Relaxed structures: Fm-3m Cu(100) on Ia-3 Ho2O3(110)

12 cells of Cu(100) on 1 of Ho2O3(110), with [05-1] along [1-1-1]; the film is strained by +4.0% and −1.9% in the plane and −1.5% along its normal. The learned potential PET-MAD placed the film on the substrate, for up to three pairs of terminations. DFT then relaxed up to 6 Å on each side of the interface, with the rest of the substrate held and the rest of the film rigid, and the same atoms of each slab alone.

The interface (Cu84Ho40O60), relaxed in r2SCAN+rVV10:
184
Lattice="9.0931 0 0 -3.031 8.573 0 0 0 43.2" pbc="T T F"
O 0.842 4.227 6.734
O 3.809 2.333 6.793
Ho 4.295 0.214 6.913
O 6.609 5.887 6.946
O 2.426 6.913 6.981
Ho 1.524 2.198 7.096
Ho 4.576 6.478 7.133
O 2.256 0.013 7.347
O -0.674 1.921 7.303
Ho -1.246 4.128 7.284
Ho 1.705 5.299 8.455
O 4.006 5.184 8.732
O 5.21 7.761 8.704
O 5.203 0.79 8.757
Ho 4.366 2.966 8.848
Ho -1.695 7.21 8.779
O 2.053 3.067 9.025
O 6.547 3.356 9
O -0.467 5.348 8.995
Ho 7.418 1.241 9.108
O -0.733 8.477 10.418
O 2.029 6.371 10.492
Ho 4.343 6.563 10.534
O -0.46 2.288 10.685
Ho -1.501 4.295 10.757
O 6.536 6.288 10.823
Ho 1.511 8.571 10.769
Ho 1.721 2.015 10.986
O 4.027 2.207 10.981
O 6.798 0.069 11.083
Ho -1.319 7.362 12.396
O 6.531 3.208 12.471
O 4.023 5.537 12.481
Ho 7.774 1.349 12.637
O -0.469 5.212 12.559
Ho 1.712 5.636 12.637
O 2.039 3.439 12.714
O 0.848 0.797 12.802
O 0.848 7.782 12.792
Ho 4.35 3.354 12.877
O 3.879 8.567 14.172
Ho 7.381 4.426 14.252
O -2.309 6.666 14.26
O 3.753 1.824 14.405
Ho 1.515 2.143 14.493
Ho 4.546 6.43 14.493
O -0.722 2.463 14.581
O 2.309 6.194 14.725
Ho 1.712 8.434 14.733
O 5.214 4.292 14.813
Ho 7.774 0.933 16.108
O 2.183 3.49 16.183
O -0.848 5.078 16.193
O 0.992 0.848 16.272
Ho 4.35 2.937 16.349
Ho -1.712 7.223 16.349
O 0.468 7.648 16.426
O 5.593 1.078 16.514
O 5.07 7.323 16.504
Ho 1.319 5.497 16.589
O 5.34 4.203 17.884
O 8.101 2.098 17.972
Ho 1.319 2.282 17.964
O 2.563 6.57 18.117
Ho 4.546 0 18.205
Ho -1.516 4.287 18.205
O 3.5 2.003 18.293
Ho 4.743 6.291 18.445
O -2.039 6.475 18.437
O 0.722 4.37 18.526
Ho 4.756 3.08 19.804
O 0.987 1.253 19.909
O 0.466 7.493 19.902
O 5.593 0.92 19.997
Ho 7.771 1.353 20.049
Ho 1.718 5.632 20.063
O 5.065 7.721 20.122
O 6.92 3.514 20.227
O 3.87 5.074 20.214
Ho -1.734 7.647 20.268
O 3.726 2.353 21.626
Ho 4.346 0.111 21.682
O 0.883 4.295 21.666
O 6.788 6.119 21.812
Ho 1.496 2.144 21.936
Ho 4.524 6.407 21.964
O 2.302 6.737 22.012
O 8.367 1.953 22.117
O 2.188 0.017 22.231
Ho -1.318 4.17 22.222
O 5.272 7.87 23.386
Ho 1.715 5.201 23.536
O 5.16 0.811 23.65
Ho 4.335 2.923 23.634
Ho -1.758 7.282 23.621
O 3.982 5.077 23.666
Ho 7.282 1.133 23.812
O 6.511 3.276 23.76
O 2.08 3 23.923
O -0.48 5.511 23.904
Cu 4.291 5.072 25.698
Cu 4.751 0.876 25.75
Cu 2.519 2.409 25.8
Cu 6.495 3.392 25.77
Cu -1.175 5.478 25.88
Cu 0.699 3.962 26.124
Cu 5.842 6.924 26.126
Cu 0.193 7.561 26.138
Cu 1.21 0.357 26.173
Cu 2.194 6.208 26.216
Cu 3.798 8.192 26.229
Cu 8.386 1.813 26.255
Cu 4.522 2.956 27.338
Cu 6.023 5.003 27.617
Cu 3.088 0.885 27.688
Cu 6.457 1.546 27.667
Cu 2.56 4.307 27.67
Cu 1.042 2.228 27.839
Cu -1.067 3.669 27.763
Cu 0.463 5.735 27.817
Cu 4.038 6.411 27.815
Cu -1.539 7.134 27.82
Cu 1.986 7.971 27.828
Cu 8.562 0.041 27.892
Cu 1.277 0.425 29.511
Cu 4.789 1.188 29.502
Cu 8.29 1.866 29.506
Cu 2.811 2.59 29.499
Cu 6.258 3.266 29.472
Cu 0.753 3.985 29.528
Cu 4.28 4.645 29.483
Cu -1.309 5.383 29.536
Cu 2.257 6.105 29.515
Cu 5.779 6.796 29.535
Cu 0.239 7.577 29.51
Cu 3.75 8.283 29.519
Cu 8.569 0.055 31.279
Cu 3.012 0.77 31.279
Cu 6.548 1.484 31.279
Cu 0.991 2.199 31.279
Cu 4.527 2.913 31.279
Cu -1.03 3.627 31.279
Cu 2.507 4.342 31.279
Cu 6.043 5.056 31.279
Cu 0.486 5.771 31.279
Cu 4.022 6.485 31.279
Cu -1.535 7.2 31.279
Cu 2.001 7.914 31.279
Cu 1.243 0.413 33.005
Cu 4.779 1.128 33.005
Cu 8.316 1.842 33.005
Cu 2.759 2.556 33.005
Cu 6.295 3.271 33.005
Cu 0.738 3.985 33.005
Cu 4.274 4.7 33.005
Cu -1.283 5.414 33.005
Cu 2.254 6.128 33.005
Cu 5.79 6.843 33.005
Cu 0.233 7.557 33.005
Cu 3.769 8.272 33.005
Cu 8.566 0.054 34.759
Cu 3.009 0.768 34.759
Cu 6.545 1.483 34.759
Cu 0.989 2.197 34.759
Cu 4.525 2.912 34.759
Cu -1.032 3.626 34.759
Cu 2.504 4.34 34.759
Cu 6.04 5.055 34.759
Cu 0.483 5.769 34.759
Cu 4.02 6.484 34.759
Cu -1.537 7.198 34.759
Cu 1.999 7.913 34.759
Cu 1.242 0.41 36.45
Cu 4.778 1.125 36.45
Cu 8.314 1.839 36.45
Cu 2.757 2.554 36.45
Cu 6.293 3.268 36.45
Cu 0.736 3.982 36.45
Cu 4.272 4.697 36.45
Cu -1.284 5.411 36.45
Cu 2.252 6.126 36.45
Cu 5.788 6.84 36.45
Cu 0.231 7.555 36.45
Cu 3.767 8.269 36.45

The strained slab of Fm-3m Cu(100) alone (Cu84), relaxed in r2SCAN+rVV10:
84
Lattice="9.0931 0 0 -3.031 8.573 0 0 0 24" pbc="T T F"
Cu 1.225 0.385 6.772
Cu 4.762 1.1 6.772
Cu 8.297 1.813 6.772
Cu 2.741 2.528 6.772
Cu 6.277 3.243 6.772
Cu 0.719 3.956 6.772
Cu 4.257 4.672 6.772
Cu -1.301 5.386 6.772
Cu 2.235 6.1 6.771
Cu 5.772 6.815 6.772
Cu 0.215 7.529 6.771
Cu 3.751 8.244 6.772
Cu 8.55 0.028 8.474
Cu 2.993 0.742 8.474
Cu 6.529 1.456 8.474
Cu 0.973 2.171 8.474
Cu 4.509 2.885 8.474
Cu -1.048 3.599 8.474
Cu 2.488 4.314 8.473
Cu 6.024 5.029 8.474
Cu 0.467 5.743 8.474
Cu 4.003 6.457 8.474
Cu -1.553 7.172 8.474
Cu 1.983 7.886 8.474
Cu 1.225 0.385 10.232
Cu 4.761 1.099 10.232
Cu 8.298 1.814 10.232
Cu 2.741 2.528 10.232
Cu 6.277 3.243 10.232
Cu 0.72 3.957 10.232
Cu 4.256 4.671 10.232
Cu -1.3 5.386 10.232
Cu 2.235 6.1 10.232
Cu 5.772 6.815 10.232
Cu 0.215 7.529 10.232
Cu 3.751 8.243 10.232
Cu 8.551 0.028 12
Cu 2.994 0.742 12
Cu 6.53 1.456 12
Cu 0.973 2.171 12
Cu 4.509 2.885 12
Cu -1.048 3.6 12
Cu 2.489 4.314 12
Cu 6.025 5.029 12
Cu 0.468 5.743 12
Cu 4.004 6.457 12
Cu -1.553 7.172 12
Cu 1.983 7.886 12
Cu 1.225 0.385 13.726
Cu 4.761 1.1 13.726
Cu 8.298 1.814 13.726
Cu 2.741 2.529 13.726
Cu 6.277 3.243 13.726
Cu 0.72 3.958 13.726
Cu 4.256 4.672 13.726
Cu -1.301 5.386 13.726
Cu 2.236 6.101 13.726
Cu 5.772 6.815 13.726
Cu 0.215 7.53 13.726
Cu 3.751 8.244 13.726
Cu 8.548 0.026 15.481
Cu 2.991 0.741 15.481
Cu 6.527 1.455 15.481
Cu 0.97 2.17 15.481
Cu 4.507 2.884 15.481
Cu -1.05 3.598 15.481
Cu 2.486 4.313 15.481
Cu 6.022 5.027 15.481
Cu 0.465 5.742 15.481
Cu 4.002 6.456 15.481
Cu -1.555 7.17 15.481
Cu 1.981 7.885 15.481
Cu 1.223 0.383 17.172
Cu 4.76 1.097 17.172
Cu 8.296 1.812 17.172
Cu 2.739 2.526 17.172
Cu 6.275 3.24 17.172
Cu 0.718 3.955 17.172
Cu 4.254 4.669 17.172
Cu -1.302 5.384 17.172
Cu 2.234 6.098 17.172
Cu 5.77 6.812 17.172
Cu 0.213 7.527 17.172
Cu 3.749 8.241 17.172

The interface (Cu84Ho40O60), relaxed in r2SCAN+rVV10:
184
Lattice="9.0931 0 0 -3.031 8.573 0 0 0 43.2" pbc="T T F"
O 5.105 0.793 6.807
Ho 1.711 5.082 6.837
O 5.371 7.931 6.805
O 3.893 5.097 6.873
Ho 4.335 2.896 7.041
O -0.445 5.47 7.006
O 2.014 3.032 7.133
Ho -1.734 7.216 7.066
Ho 7.255 1.172 7.23
O 6.44 3.249 7.201
Ho 4.357 6.539 8.436
O -0.756 8.485 8.454
O 2.009 6.332 8.571
O -0.491 2.248 8.733
Ho -1.49 4.251 8.7
O 6.551 6.285 8.846
Ho 1.489 8.553 8.767
O 6.746 0.083 9.097
Ho 1.673 2.008 9.057
O 3.996 2.173 9.081
O 6.543 3.222 10.52
O 4.045 5.572 10.497
Ho -1.327 7.343 10.469
O -0.474 5.216 10.601
Ho 7.751 1.348 10.682
Ho 1.716 5.638 10.7
O 2.035 3.442 10.774
O 0.832 7.784 10.841
O 0.839 0.787 10.86
Ho 4.363 3.365 10.923
O 3.879 8.567 12.246
Ho 7.381 4.426 12.326
O -2.309 6.666 12.335
O 3.753 1.824 12.479
Ho 1.515 2.143 12.567
Ho 4.546 6.43 12.567
O -0.722 2.463 12.655
O 2.309 6.194 12.8
Ho 1.712 8.434 12.808
O 5.214 4.292 12.888
Ho 7.774 0.933 14.183
O 0.992 0.848 14.346
O 2.183 3.49 14.258
O -0.848 5.078 14.268
Ho 4.35 2.937 14.423
Ho -1.712 7.223 14.423
O 0.468 7.648 14.5
O 5.593 1.078 14.588
O 5.07 7.323 14.579
Ho 1.319 5.497 14.664
O 8.101 2.098 16.047
Ho 1.319 2.282 16.039
O 5.34 4.203 15.959
O 2.563 6.57 16.191
Ho 4.546 0 16.279
Ho -1.516 4.287 16.279
O 3.5 2.003 16.367
Ho 4.743 6.291 16.52
O -2.039 6.475 16.512
O 0.722 4.37 16.6
Ho 4.743 3.076 17.895
O 0.992 1.25 17.98
O 0.468 7.495 17.97
O 5.593 0.925 18.058
Ho 7.774 1.349 18.135
Ho 1.712 5.636 18.135
O 5.07 7.725 18.213
O 6.91 3.495 18.291
O 3.879 5.083 18.301
Ho -1.712 7.64 18.376
Ho 4.336 0.142 19.733
O 3.751 2.375 19.736
O 0.855 4.289 19.673
O 6.789 6.12 19.922
Ho 1.516 2.143 19.978
Ho 4.555 6.435 19.998
O 2.309 6.755 20.081
O 8.374 1.9 20.2
Ho -1.299 4.151 20.199
O 2.173 0.002 20.358
O 5.22 0.811 21.635
Ho 1.739 5.24 21.636
O 5.213 7.734 21.742
Ho 4.376 2.97 21.825
O 4.017 5.158 21.765
O 2.092 3.06 21.943
O 6.561 3.36 21.901
O -0.452 5.364 21.999
Ho -1.72 7.203 21.955
Ho 7.413 1.191 22.11
O -0.364 2.317 23.398
O 2.041 6.412 23.504
Ho 4.339 6.575 23.475
O -0.742 8.482 23.485
Ho 1.511 8.567 23.537
Ho -1.432 4.234 23.55
O 6.477 6.068 23.746
Ho 1.737 1.967 23.769
O 3.997 2.157 23.817
O 6.72 0.074 23.932
Cu 1.608 6.391 25.574
Cu -0.555 8.128 25.703
Cu 6.376 0.45 25.822
Cu 4.197 1.998 25.787
Cu -1.994 6.044 25.79
Cu 7.749 2.53 26.056
Cu 5.736 3.933 26.067
Cu 0.071 4.564 26.069
Cu 3.734 5.302 26.121
Cu 5.215 7.518 26.141
Cu 0.584 1.072 26.212
Cu 2.115 3.31 26.192
Cu 1.382 8.52 27.343
Cu -0.102 6.485 27.544
Cu 2.49 1.381 27.636
Cu 3.351 7.166 27.642
Cu 5.89 2.059 27.657
Cu 7.451 4.326 27.747
Cu -2.093 7.814 27.721
Cu 7.913 0.706 27.794
Cu 0.372 2.857 27.827
Cu 3.944 3.54 27.779
Cu 1.892 5.092 27.752
Cu 5.459 5.729 27.765
Cu 4.166 1.73 29.449
Cu 1.635 6.836 29.437
Cu -0.337 8.216 29.431
Cu 6.144 0.324 29.452
Cu 0.663 1.045 29.462
Cu 7.682 2.492 29.479
Cu 2.164 3.207 29.459
Cu 5.687 3.912 29.473
Cu 0.141 4.687 29.463
Cu 3.664 5.38 29.469
Cu -1.86 6.093 29.473
Cu 5.172 7.498 29.473
Cu 7.962 0.713 31.23
Cu 2.405 1.427 31.23
Cu 5.941 2.141 31.23
Cu 0.384 2.856 31.23
Cu 3.92 3.57 31.23
Cu 7.457 4.285 31.23
Cu 1.9 4.999 31.23
Cu 5.436 5.713 31.23
Cu -0.121 6.428 31.23
Cu 3.415 7.142 31.23
Cu -2.142 7.857 31.23
Cu 1.395 8.571 31.23
Cu 6.193 0.356 32.956
Cu 0.636 1.07 32.956
Cu 4.172 1.785 32.956
Cu 7.709 2.499 32.956
Cu 2.152 3.213 32.956
Cu 5.688 3.928 32.956
Cu 0.131 4.642 32.956
Cu 3.667 5.357 32.956
Cu -1.89 6.071 32.956
Cu 1.646 6.786 32.956
Cu 5.183 7.5 32.956
Cu -0.374 8.214 32.956
Cu 7.959 0.711 34.71
Cu 2.402 1.425 34.71
Cu 5.939 2.14 34.71
Cu 0.382 2.854 34.71
Cu 3.918 3.569 34.71
Cu 7.454 4.283 34.71
Cu 1.897 4.998 34.71
Cu 5.433 5.712 34.71
Cu -0.124 6.426 34.71
Cu 3.413 7.141 34.71
Cu -2.144 7.855 34.71
Cu 1.392 8.57 34.71
Cu 6.191 0.353 36.401
Cu 0.634 1.067 36.401
Cu 4.171 1.782 36.401
Cu 7.707 2.496 36.401
Cu 2.15 3.211 36.401
Cu 5.686 3.925 36.401
Cu 0.129 4.64 36.401
Cu 3.666 5.354 36.401
Cu -1.891 6.068 36.401
Cu 1.645 6.783 36.401
Cu 5.181 7.497 36.401
Cu -0.376 8.212 36.401
